Relaxed structures from a DFT study of Si at the coincidence interface of Rh(111) with O-terminated α-quartz SiO2(0001)

They can include metastable forms and reference structures, such as a clean host or a free molecule. Learned potentials proposed many of the starting structures, and made any amorphous part.

A periodic cell (O48Rh92Si21), relaxed in r2SCAN with the first 25 atoms held:
161
Lattice="9.4058 2.3273 0 -6.7184 6.982 0 1.2485 0.1723 25.9086" pbc="T T T"
Si 6.759 2.801 22.11
Si -1.368 5.138 22.058
Si 3.538 5.823 22.062
Si 2.086 1.313 22.208
O 3.373 4.377 22.746
O -1.417 3.805 22.944
O 6.399 4.162 22.872
O -1.533 6.417 23.088
O -4.511 6.906 23.083
O 6.554 1.607 23.213
O 1.36 2.375 23.244
O 3.611 6.901 23.314
Rh -2.983 6.443 24.559
Rh 3.714 4.147 24.734
Rh -0.254 1.803 24.829
Rh 5.121 1.808 24.815
Rh 1.062 4.144 24.845
Rh 6.403 4.155 24.824
Rh -0.327 6.392 24.82
Rh 5.032 6.444 24.834
Rh 1.053 8.769 24.837
Rh 3.719 8.832 24.817
Rh 2.431 1.874 24.937
Rh -1.655 4.065 24.865
Rh 2.333 6.461 24.858
Rh 2.524 0.877 1.038
Rh 3.839 3.206 1.03
Rh 6.534 3.219 1.033
Rh -2.907 5.53 1.045
Rh -0.203 5.524 1.026
Rh 5.156 5.535 1.043
Rh 1.169 7.873 1.04
Rh 3.861 7.867 1.048
Rh -0.177 0.861 1.101
Rh -1.545 3.209 1.098
Rh 1.173 3.216 1.103
Rh 2.496 5.528 1.108
Rh -1.53 7.845 1.109
Rh 2.519 2.418 3.241
Rh 7.888 2.412 3.232
Rh 3.862 4.743 3.248
Rh -4.205 4.757 3.225
Rh -5.544 7.072 3.245
Rh -0.176 7.066 3.241
Rh -0.171 2.42 3.258
Rh 5.209 2.414 3.266
Rh -1.522 4.741 3.264
Rh 6.552 4.739 3.253
Rh 1.172 4.755 3.254
Rh -2.851 7.072 3.268
Rh 2.516 7.069 3.275
Rh 1.192 1.648 5.447
Rh 6.561 1.652 5.443
Rh -2.847 3.974 5.44
Rh -0.161 3.98 5.438
Rh 2.531 3.975 5.436
Rh 5.217 3.976 5.441
Rh 7.91 3.973 5.441
Rh -4.19 6.302 5.439
Rh -1.503 6.301 5.444
Rh 1.191 6.311 5.444
Rh 3.876 6.31 5.448
Rh 2.534 8.635 5.446
Rh 3.874 1.646 5.454
Rh -0.138 0.881 7.649
Rh 2.536 0.883 7.645
Rh -1.481 3.206 7.636
Rh 1.194 3.218 7.623
Rh 3.89 3.211 7.633
Rh 6.587 3.205 7.638
Rh -2.824 5.535 7.638
Rh -0.128 5.547 7.621
Rh 5.236 5.543 7.613
Rh 1.214 7.87 7.633
Rh 3.884 7.856 7.646
Rh 2.542 5.54 7.653
Rh -1.482 7.867 7.65
Rh -0.115 2.429 9.817
Rh 2.581 2.433 9.815
Rh 5.259 2.462 9.808
Rh -1.471 4.732 9.823
Rh 1.219 4.779 9.816
Rh 3.921 4.783 9.77
Rh 6.621 4.754 9.795
Rh -2.834 7.087 9.793
Rh -0.125 7.096 9.791
Rh 5.246 7.1 9.799
Rh 7.959 2.428 9.861
Rh -5.494 7.073 9.862
Rh 2.566 7.085 9.914
Rh 3.935 1.688 11.933
Rh 6.592 1.705 11.943
Rh -2.789 3.989 11.93
Rh 2.602 4.039 11.908
Rh 5.274 4 11.919
Rh -1.482 6.289 11.87
Rh 1.283 1.694 12.005
Rh -0.113 4.029 11.965
Rh 7.978 4.01 12.019
Rh 3.918 6.328 11.996
Rh 1.171 6.379 12.049
Rh 2.595 8.664 12.048
Rh -4.152 6.328 12.064
O 5.475 5.833 13.633
O 4.872 1.417 13.807
Si 1.632 2.706 13.996
O 8.128 4.141 14.028
O 0.317 6.673 14.148
O 2.715 8.7 14.055
O 0.752 4.075 14.242
O -3.77 6.103 14.251
Rh -1.745 6.469 14.315
O 3.081 3.166 14.663
Si 8.962 3.032 14.807
Si 5.749 6.893 14.821
Si 1.011 5.513 15.013
Si 4.336 2.245 15.114
O 1.06 1.606 15.327
O 2.538 5.897 15.322
O -2.053 4.657 15.377
O 5.585 3.033 15.737
O 4.933 6.447 16.138
O 3.62 1.247 16.195
O 8.222 2.656 16.201
O 0.314 5.201 16.442
Si 3.464 5.991 16.639
Si 2.075 1.312 16.681
Si 6.729 2.573 16.809
Si -1.183 4.733 16.8
O -5.092 6.888 17.246
O -0.364 8.056 17.257
O -1.221 3.255 17.407
O 3.449 4.562 17.384
O 1.87 2.502 17.732
O 2.946 7.075 17.723
O -1.701 5.86 17.837
O 6.64 3.553 18.075
Si 3.609 8.362 18.432
Si 2.567 3.766 18.486
Si -0.997 7.192 18.476
Si 7.333 4.898 18.61
O 6.171 5.914 19.013
O 9.169 2.245 19.13
O 1.386 4.634 19.132
O -2.185 7.967 19.24
O 0.217 6.903 19.496
O 4.722 7.995 19.525
O 3.557 3.337 19.667
O -1.074 2.277 19.84
Si 5.686 6.894 20.194
Si 1.041 5.743 20.26
Si 4.366 2.138 20.372
Si 9.097 3.28 20.374
O 5.833 2.619 20.801
O 1.188 1.27 20.86
O -2.465 5.3 20.881
O 2.377 6.265 20.995
O 4.919 5.994 21.259
O 0.094 5.129 21.386
O 8.294 2.659 21.612
O 3.575 1.632 21.676

A periodic cell (O48Rh92Si21), relaxed in r2SCAN with the first 25 atoms held:
161
Lattice="9.4058 2.3273 0 -6.7184 6.982 0 1.2485 0.1723 25.9086" pbc="T T T"
Si 6.759 2.801 22.11
Si -1.368 5.138 22.058
Si 3.538 5.823 22.062
Si 2.086 1.313 22.208
O 3.373 4.377 22.746
O -1.417 3.805 22.944
O 6.399 4.162 22.872
O -1.533 6.417 23.088
O -4.511 6.906 23.083
O 6.554 1.607 23.213
O 1.36 2.375 23.244
O 3.611 6.901 23.314
Rh -2.983 6.443 24.559
Rh 3.714 4.147 24.734
Rh -0.254 1.803 24.829
Rh 5.121 1.808 24.815
Rh 1.062 4.144 24.845
Rh 6.403 4.155 24.824
Rh -0.327 6.392 24.82
Rh 5.032 6.444 24.834
Rh 1.053 8.769 24.837
Rh 3.719 8.832 24.817
Rh 2.431 1.874 24.937
Rh -1.655 4.065 24.865
Rh 2.333 6.461 24.858
Rh 2.514 0.866 1.035
Rh 3.83 3.197 1.027
Rh 6.523 3.21 1.031
Rh -2.917 5.522 1.041
Rh -0.213 5.516 1.023
Rh 5.145 5.525 1.041
Rh 1.16 7.863 1.039
Rh 3.85 7.855 1.048
Rh -0.189 0.85 1.094
Rh -1.556 3.199 1.092
Rh 1.163 3.206 1.103
Rh 2.485 5.516 1.103
Rh -1.539 7.836 1.108
Rh -0.192 2.401 3.248
Rh 2.498 2.399 3.239
Rh 7.868 2.393 3.228
Rh -4.229 4.739 3.221
Rh 3.842 4.724 3.242
Rh 6.532 4.72 3.249
Rh -0.197 7.048 3.239
Rh -5.567 7.055 3.237
Rh 5.188 2.397 3.263
Rh -1.546 4.721 3.254
Rh 1.149 4.736 3.254
Rh 2.494 7.049 3.268
Rh -2.871 7.052 3.268
Rh 1.16 1.622 5.434
Rh 3.845 1.622 5.445
Rh 6.531 1.625 5.441
Rh -2.885 3.945 5.428
Rh 2.504 3.95 5.432
Rh 7.877 3.944 5.431
Rh -0.189 3.954 5.427
Rh 5.187 3.951 5.439
Rh -4.221 6.274 5.438
Rh -1.532 6.277 5.434
Rh 1.164 6.285 5.439
Rh 3.842 6.28 5.445
Rh 2.502 8.604 5.437
Rh -0.18 0.846 7.621
Rh 2.493 0.851 7.627
Rh -1.518 3.165 7.609
Rh 1.155 3.183 7.619
Rh 3.849 3.178 7.627
Rh 6.549 3.17 7.639
Rh -2.881 5.504 7.609
Rh -0.168 5.511 7.6
Rh 2.508 5.506 7.648
Rh 5.201 5.504 7.624
Rh -1.523 7.826 7.64
Rh 1.175 7.833 7.64
Rh 3.841 7.825 7.638
Rh -1.572 4.709 9.739
Rh -0.173 2.378 9.768
Rh 2.52 2.394 9.8
Rh 5.202 2.401 9.777
Rh 1.211 4.726 9.831
Rh 3.853 4.736 9.791
Rh 6.538 4.692 9.83
Rh -5.561 7.013 9.843
Rh -2.89 7.043 9.779
Rh -0.175 7.032 9.786
Rh 5.181 7.059 9.805
Rh 7.888 2.368 9.87
Rh 2.503 7.038 9.913
Rh -0.211 3.996 11.84
Rh 3.856 1.591 11.888
Rh -2.853 3.94 11.916
Rh 5.187 3.957 11.938
Rh -1.538 6.221 11.858
Rh 1.224 1.616 11.953
Rh 6.525 1.648 11.964
Rh 7.877 3.95 11.992
Rh 2.532 3.953 12.015
Rh 3.87 6.304 12
Rh 2.522 8.617 12.031
Rh -4.195 6.298 12.082
Rh 1.122 6.28 12.063
O 5.146 1.401 13.689
Si 0.353 2.845 13.685
O 3.881 3.662 13.718
O 5.601 5.941 13.68
O 2.54 8.633 14.016
O 0.464 6.405 14.099
O -0.957 1.936 14.24
O -3.656 6.211 14.277
Rh -1.595 6.501 14.313
Si 4.492 2.554 14.714
O 1.081 3.81 14.763
Si -3.531 4.677 14.846
Si 9.04 2.882 14.986
Si 1.169 5.396 15.146
O -1.919 4.733 15.391
O 2.669 5.885 15.411
O 0.991 1.256 15.531
O 5.684 3.173 15.612
O 3.508 1.762 15.729
O 8.124 2.465 16.228
O 5.087 6.529 16.162
O 0.348 5.386 16.546
Si 2.18 1.457 16.596
Si 3.615 6.129 16.693
Si 6.63 2.602 16.797
Si -1.118 4.801 16.863
O -0.621 8.143 17.266
O -1.184 3.302 17.42
O -4.556 7.083 17.474
O 1.962 2.696 17.606
O 3.59 4.78 17.568
O 3.128 7.369 17.597
O -1.716 5.865 17.915
O 6.631 3.611 18.044
Si 3.83 8.569 18.423
Si 2.62 3.872 18.496
Si -1.054 7.227 18.527
Si 7.324 4.95 18.596
O 9.317 2.453 19.008
O 6.156 5.968 18.988
O 1.403 4.704 19.134
O -2.237 7.94 19.344
O 0.236 6.979 19.472
O 3.527 3.344 19.705
O 4.688 8.021 19.659
O -1.123 2.336 19.863
Si 5.676 6.891 20.217
Si 9.102 3.348 20.341
Si 1.04 5.808 20.255
Si 4.34 2.16 20.416
O 5.814 2.641 20.814
O 1.18 1.333 20.876
O -2.474 5.287 20.903
O 2.372 6.301 21.019
O 4.923 5.949 21.261
O 0.082 5.178 21.366
O 8.278 2.651 21.536
O 3.581 1.658 21.738

A slab (O48Rh91Si21), relaxed in r2SCAN with the first 25 atoms held:
160
Lattice="9.4058 2.3273 0 -6.7184 6.982 0 0 0 39.36" pbc="T T F"
Si 6.759 2.801 15.211
Si -1.368 5.138 15.159
Si 3.538 5.823 15.162
Si 2.086 1.313 15.308
O 3.373 4.377 15.846
O -1.417 3.805 16.044
O 6.399 4.162 15.973
O -1.533 6.417 16.189
O -4.511 6.906 16.183
O 1.36 2.375 16.344
O -0.164 8.589 16.314
O 3.611 6.901 16.414
Rh -2.983 6.443 17.659
Rh 3.714 4.147 17.835
Rh -0.254 1.803 17.93
Rh 5.121 1.808 17.916
Rh 1.062 4.144 17.946
Rh 6.403 4.155 17.924
Rh -0.327 6.392 17.92
Rh 5.032 6.444 17.935
Rh -5.687 6.505 17.917
Rh 1.053 8.769 17.938
Rh 2.431 1.874 18.037
Rh -1.655 4.065 17.965
Rh 2.333 6.461 17.959
O -1.006 1.522 6.525
O 3.759 2.568 6.522
O -4.148 4.896 6.54
O 0.381 6.108 6.499
O 3.198 3.74 7.47
O -4.701 6.045 7.519
O -0.065 7.269 7.523
O -1.517 2.644 7.559
Si 0.859 6.035 8.043
Si -0.591 1.414 8.086
Si 4.125 2.56 8.099
Si -3.802 4.829 8.12
O 2.368 6.277 8.491
O 0.896 1.687 8.586
O 5.584 2.908 8.636
O -2.351 5.136 8.695
O 3.456 1.51 9.123
O 8.156 2.642 9.066
O 0.23 5.002 9.106
O 4.898 6.104 9.117
Si 1.97 1.363 9.743
Si 6.691 2.545 9.748
Si 3.394 5.96 9.692
Si -1.22 4.814 9.791
O 3.217 4.478 10.315
O -4.936 6.85 10.319
O -0.268 8.047 10.334
O -1.295 3.298 10.352
O 3.126 7.009 10.894
O 1.786 2.4 10.976
O 6.607 3.58 10.986
O -1.406 5.822 11.042
Si -5.677 6.042 11.511
Si -2.098 2.58 11.568
Si 2.478 3.737 11.56
Si -0.884 7.244 11.598
O -3.244 3.576 12.082
O 1.358 4.684 12.22
O 2.532 9.227 12.166
O -2.123 8.009 12.3
O 3.555 3.381 12.709
O -4.617 5.714 12.672
O 0.301 7.034 12.678
O -1.087 2.246 12.791
Si -3.703 4.544 13.283
Si -0.312 0.957 13.398
Si 4.353 2.175 13.425
Si 1.047 5.782 13.368
O 5.796 2.666 13.923
O 1.147 1.295 13.987
O -2.452 5.267 13.986
O 2.384 6.27 14.119
O 4.922 5.985 14.36
O 0.097 5.159 14.496
O 8.267 2.674 14.642
O 3.553 1.639 14.726
Rh 5.075 3.373 20.046
Rh 7.771 3.384 20.046
Rh 1.029 5.691 20.043
Rh 1.055 1.028 20.12
Rh 3.757 1.041 20.056
Rh -3.014 3.373 20.058
Rh -0.313 3.373 20.119
Rh 2.403 3.378 20.121
Rh -4.314 5.701 20.069
Rh -1.672 5.696 20.059
Rh 3.726 5.69 20.122
Rh -0.296 8.009 20.128
Rh 2.404 8.039 20.059
Rh -1.639 2.575 22.28
Rh 1.047 2.575 22.294
Rh 3.737 2.572 22.261
Rh 6.424 2.575 22.286
Rh 9.104 2.57 22.26
Rh -2.987 4.917 22.25
Rh -0.306 4.899 22.291
Rh 2.389 4.909 22.28
Rh 5.078 4.9 22.266
Rh -4.326 7.228 22.268
Rh -1.629 7.231 22.294
Rh 1.042 7.224 22.273
Rh 3.732 7.228 22.296
Rh -0.294 1.797 24.471
Rh 2.397 1.793 24.481
Rh 5.076 1.796 24.486
Rh -1.648 4.131 24.474
Rh 1.045 4.131 24.474
Rh 3.736 4.122 24.463
Rh 6.418 4.127 24.466
Rh -5.67 6.452 24.475
Rh -2.986 6.453 24.472
Rh -0.297 6.456 24.483
Rh 2.392 6.459 24.474
Rh 5.078 6.453 24.472
Rh 1.045 8.781 24.476
Rh 1.051 1.028 26.681
Rh 3.738 1.021 26.687
Rh -2.985 3.346 26.665
Rh -0.293 3.347 26.684
Rh 2.373 3.367 26.652
Rh 5.073 3.353 26.671
Rh 7.78 3.361 26.651
Rh -4.326 5.678 26.682
Rh -1.636 5.667 26.672
Rh 1.043 5.688 26.675
Rh 3.734 5.68 26.685
Rh -0.3 8.008 26.703
Rh 2.39 8.014 26.68
Rh -1.637 2.583 28.847
Rh 2.389 4.909 28.844
Rh 1.061 2.571 28.871
Rh 3.728 2.57 28.854
Rh 6.424 2.573 28.857
Rh 9.094 2.582 28.859
Rh -2.977 4.903 28.854
Rh -0.293 4.907 28.86
Rh 5.08 4.905 28.851
Rh -4.325 7.232 28.863
Rh -1.643 7.24 28.926
Rh 1.043 7.235 28.862
Rh 3.735 7.235 28.86
Si 5.079 2.185 30.829
Rh -0.298 1.798 31.01
Rh 2.426 1.776 31.048
Rh -1.624 4.148 31.012
Rh 1.064 4.121 31.012
Rh 3.716 4.172 31.02
Rh 6.456 4.178 31.024
Rh -3.087 6.389 31.037
Rh -0.217 6.395 31.047
Rh 5.073 6.446 31.019
Rh -5.698 6.46 31.017
Rh 2.383 6.477 31.018
Rh 1.014 8.767 31.047
Rh -1.668 7.78 32.521

A slab (O48Rh92Si21), relaxed in r2SCAN with the first 25 atoms held:
161
Lattice="9.4058 2.3273 0 -6.7184 6.982 0 0 0 39.36" pbc="T T F"
Si 6.759 2.801 15.211
Si -1.368 5.138 15.159
Si 3.538 5.823 15.162
Si 2.086 1.313 15.308
O 3.373 4.377 15.846
O -1.417 3.805 16.044
O 6.399 4.162 15.973
O -1.533 6.417 16.189
O -4.511 6.906 16.183
O 1.36 2.375 16.344
O -0.164 8.589 16.314
O 3.611 6.901 16.414
Rh -2.983 6.443 17.659
Rh 3.714 4.147 17.835
Rh -0.254 1.803 17.93
Rh 5.121 1.808 17.916
Rh 1.062 4.144 17.946
Rh 6.403 4.155 17.924
Rh -0.327 6.392 17.92
Rh 5.032 6.444 17.935
Rh -5.687 6.505 17.917
Rh 1.053 8.769 17.938
Rh 2.431 1.874 18.037
Rh -1.655 4.065 17.965
Rh 2.333 6.461 17.959
O -1.01 1.523 6.526
O 3.762 2.565 6.521
O -4.144 4.895 6.54
O 0.378 6.111 6.5
O 3.198 3.738 7.467
O -4.7 6.044 7.517
O -0.066 7.271 7.526
O -1.519 2.645 7.562
Si 0.858 6.036 8.043
Si -0.592 1.414 8.087
Si 4.126 2.56 8.098
Si -3.801 4.829 8.12
O 2.369 6.276 8.489
O 0.896 1.685 8.585
O 5.584 2.909 8.637
O -2.352 5.138 8.699
O 3.456 1.509 9.122
O 8.156 2.641 9.066
O 0.23 5.002 9.105
O 4.897 6.104 9.115
Si 1.97 1.363 9.742
Si 6.691 2.545 9.748
Si 3.394 5.959 9.69
Si -1.219 4.814 9.793
O 3.217 4.478 10.315
O -4.935 6.85 10.319
O -0.27 8.047 10.334
O -1.294 3.297 10.352
O 3.125 7.01 10.891
O 1.786 2.4 10.974
O 6.607 3.579 10.987
O -1.404 5.821 11.044
Si -5.678 6.041 11.51
Si -2.097 2.579 11.568
Si 2.479 3.736 11.559
Si -0.883 7.244 11.599
O -3.242 3.576 12.083
O 1.358 4.683 12.221
O 2.532 9.227 12.166
O -2.122 8.007 12.302
O 3.556 3.38 12.706
O -4.618 5.712 12.671
O 0.304 7.035 12.676
O -1.086 2.245 12.791
Si -3.703 4.543 13.283
Si -0.312 0.956 13.398
Si 4.353 2.174 13.425
Si 1.047 5.783 13.367
O 5.796 2.666 13.923
O 1.147 1.295 13.987
O -2.454 5.268 13.988
O 2.384 6.27 14.119
O 4.922 5.984 14.36
O 0.096 5.16 14.495
O 8.267 2.673 14.641
O 3.553 1.64 14.726
Rh 5.073 3.372 20.044
Rh 7.769 3.382 20.047
Rh 1.03 5.689 20.043
Rh 1.056 1.026 20.119
Rh 3.757 1.038 20.056
Rh -3.014 3.373 20.057
Rh -0.313 3.373 20.117
Rh 2.403 3.377 20.123
Rh -4.314 5.7 20.071
Rh -1.672 5.694 20.061
Rh 3.727 5.688 20.124
Rh -0.296 8.007 20.13
Rh 2.404 8.037 20.059
Rh -1.639 2.569 22.275
Rh 1.047 2.576 22.288
Rh 3.739 2.571 22.26
Rh 6.428 2.572 22.286
Rh 9.105 2.567 22.257
Rh -2.988 4.913 22.254
Rh -0.308 4.897 22.292
Rh 2.388 4.907 22.283
Rh 5.079 4.898 22.265
Rh -4.329 7.225 22.269
Rh -1.628 7.23 22.297
Rh 1.042 7.221 22.277
Rh 3.731 7.224 22.298
Rh -0.3 1.8 24.467
Rh 2.396 1.795 24.476
Rh 5.076 1.797 24.483
Rh -1.651 4.125 24.472
Rh 1.044 4.125 24.48
Rh 3.735 4.119 24.467
Rh 6.416 4.127 24.466
Rh -5.666 6.45 24.472
Rh -2.984 6.449 24.47
Rh -0.299 6.446 24.488
Rh 5.079 6.449 24.476
Rh 2.393 6.451 24.479
Rh 1.047 8.782 24.479
Rh 1.03 1.035 26.654
Rh 3.73 1.022 26.674
Rh -2.984 3.344 26.669
Rh -0.298 3.349 26.685
Rh 5.076 3.342 26.675
Rh 7.762 3.342 26.676
Rh 2.387 3.355 26.676
Rh -4.335 5.675 26.681
Rh -1.633 5.676 26.682
Rh 1.057 5.683 26.677
Rh 3.738 5.676 26.692
Rh -0.286 8.01 26.694
Rh 2.396 8.011 26.666
Rh -1.657 2.575 28.849
Rh -4.339 7.226 28.834
Rh -1.633 7.226 28.83
Rh 1.046 2.576 28.851
Rh 3.738 2.568 28.86
Rh 6.411 2.575 28.887
Rh 9.107 2.567 28.853
Rh -2.985 4.896 28.861
Rh -0.304 4.907 28.868
Rh 2.399 4.899 28.859
Rh 5.089 4.907 28.871
Rh 1.048 7.222 28.874
Rh 3.75 7.222 28.876
Rh -0.29 1.784 31.009
Rh 2.369 1.815 31.004
Rh 1.067 4.117 31.012
Rh 3.743 4.11 31.018
Rh 6.428 4.104 31.021
Rh -0.249 6.442 31.04
Rh 2.39 6.447 31.02
Rh -5.694 6.457 31.004
Rh -3.03 6.544 30.964
Rh 1.053 8.779 31.021
Rh 5.079 1.793 31.072
Rh -1.557 4.067 31.064
Rh 5.042 6.42 31.132
Si -2.895 4.996 32.713
Rh -1.639 6.851 33.071

A slab (O48Rh91Si21, net moment 5.7 μB), relaxed in r2SCAN with the first 25 atoms held:
160
Lattice="9.4058 2.3273 0 -6.7184 6.982 0 0 0 39.36" pbc="T T F"
Si 6.759 2.801 15.211
Si -1.368 5.138 15.159
Si 3.538 5.823 15.162
Si 2.086 1.313 15.308
O 3.373 4.377 15.846
O -1.417 3.805 16.044
O 6.399 4.162 15.973
O -1.533 6.417 16.189
O -4.511 6.906 16.183
O 1.36 2.375 16.344
O -0.164 8.589 16.314
O 3.611 6.901 16.414
Rh -2.983 6.443 17.659
Rh 3.714 4.147 17.835
Rh -0.254 1.803 17.93
Rh 5.121 1.808 17.916
Rh 1.062 4.144 17.946
Rh 6.403 4.155 17.924
Rh -0.327 6.392 17.92
Rh 5.032 6.444 17.935
Rh -5.687 6.505 17.917
Rh 1.053 8.769 17.938
Rh 2.431 1.874 18.037
Rh -1.655 4.065 17.965
Rh 2.333 6.461 17.959
O -1.006 1.523 6.525
O 3.76 2.567 6.522
O -4.148 4.896 6.54
O 0.38 6.108 6.5
O 3.198 3.74 7.469
O -4.702 6.044 7.519
O -0.065 7.269 7.523
O -1.517 2.645 7.56
Si 0.858 6.035 8.043
Si -0.59 1.414 8.086
Si 4.126 2.56 8.099
Si -3.802 4.829 8.12
O 2.368 6.277 8.491
O 0.897 1.686 8.586
O 5.585 2.907 8.636
O -2.352 5.136 8.696
O 3.456 1.51 9.123
O 8.156 2.642 9.066
O 0.23 5.002 9.106
O 4.897 6.104 9.116
Si 1.97 1.363 9.743
Si 6.691 2.545 9.748
Si 3.394 5.96 9.692
Si -1.22 4.814 9.791
O 3.217 4.478 10.315
O -4.935 6.85 10.319
O -0.268 8.047 10.334
O -1.295 3.298 10.352
O 3.126 7.01 10.893
O 1.786 2.4 10.976
O 6.607 3.58 10.986
O -1.406 5.822 11.043
Si -5.677 6.042 11.511
Si -2.098 2.58 11.568
Si 2.478 3.737 11.56
Si -0.883 7.244 11.598
O -3.244 3.576 12.082
O 1.358 4.685 12.22
O 2.532 9.228 12.166
O -2.122 8.009 12.3
O 3.555 3.382 12.709
O -4.617 5.714 12.672
O 0.301 7.035 12.678
O -1.087 2.246 12.791
Si -3.703 4.544 13.283
Si -0.312 0.957 13.398
Si 4.353 2.175 13.425
Si 1.047 5.783 13.368
O 5.796 2.666 13.923
O 1.147 1.295 13.987
O -2.452 5.267 13.986
O 2.384 6.27 14.119
O 4.922 5.984 14.36
O 0.097 5.159 14.495
O 8.267 2.674 14.641
O 3.553 1.639 14.726
Rh 5.074 3.373 20.046
Rh 7.77 3.383 20.047
Rh 1.03 5.692 20.042
Rh 1.055 1.027 20.119
Rh 3.756 1.04 20.052
Rh -3.014 3.372 20.057
Rh -0.313 3.373 20.118
Rh 2.403 3.378 20.123
Rh -4.314 5.701 20.071
Rh -1.671 5.695 20.064
Rh 3.727 5.69 20.123
Rh -0.296 8.009 20.129
Rh 2.403 8.038 20.058
Rh -1.639 2.574 22.278
Rh 1.048 2.577 22.289
Rh 3.738 2.573 22.262
Rh 6.425 2.577 22.285
Rh 9.104 2.571 22.258
Rh -2.988 4.918 22.255
Rh -0.309 4.898 22.292
Rh 2.388 4.909 22.282
Rh 5.078 4.901 22.267
Rh -4.326 7.228 22.268
Rh -1.627 7.231 22.296
Rh 1.042 7.223 22.274
Rh 3.731 7.228 22.294
Rh -0.296 1.799 24.472
Rh 2.396 1.798 24.477
Rh 5.078 1.8 24.481
Rh -1.65 4.129 24.475
Rh 1.045 4.13 24.472
Rh 3.735 4.122 24.471
Rh 6.418 4.127 24.467
Rh -5.671 6.453 24.471
Rh -2.985 6.458 24.476
Rh -0.297 6.456 24.488
Rh 2.394 6.459 24.473
Rh 5.076 6.455 24.471
Rh 1.045 8.785 24.475
Rh -2.97 3.36 26.645
Rh 1.046 1.028 26.67
Rh 3.734 1.011 26.665
Rh -0.289 3.352 26.681
Rh 2.382 3.361 26.667
Rh 5.076 3.353 26.676
Rh 7.765 3.359 26.675
Rh -4.329 5.674 26.682
Rh -1.635 5.681 26.691
Rh 1.032 5.695 26.653
Rh 3.736 5.681 26.683
Rh -0.299 8.015 26.703
Rh 2.394 8.011 26.671
Rh 2.399 4.903 28.845
Rh -1.639 2.593 28.853
Rh 1.05 2.571 28.856
Rh 3.728 2.586 28.858
Rh 6.422 2.576 28.868
Rh 9.101 2.574 28.858
Rh -2.981 4.907 28.862
Rh -0.294 4.909 28.869
Rh 5.072 4.897 28.858
Rh -4.315 7.231 28.858
Rh -1.638 7.242 28.915
Rh 1.045 7.23 28.859
Rh 3.74 7.236 28.86
Si 3.693 4.175 30.872
Rh -0.299 1.802 31.012
Rh 2.367 1.801 31.016
Rh -1.635 4.127 31.02
Rh 1.114 4.111 31.025
Rh 6.457 4.15 31.019
Rh 2.429 6.444 31.024
Rh 5.067 6.401 31.027
Rh -5.678 6.454 31.018
Rh 1.035 8.774 31.028
Rh 5.012 2.051 31.063
Rh -3.076 6.397 31.053
Rh -0.176 6.394 31.054
Rh -1.62 7.301 32.806
